Relaxed crystal structures

CaLa2PtO6 (P21/c), relaxed in r2SCAN:
{"group": "P2_1/c", "cell": {"a": 5.689, "b": 5.939, "c": 9.909, "beta": 124.52}, "sites": [["Ca", "2a", 0, 0, 0], ["La", "4e", 0.266, 0.0572, 0.7491], ["Pt", "2d", 0.5, 0, 0.5], ["O", "4e", 0.1575, 0.0417, 0.2663], ["O", "4e", 0.2646, 0.6872, 0.0532], ["O", "4e", 0.3801, 0.2154, 0.0605]]}
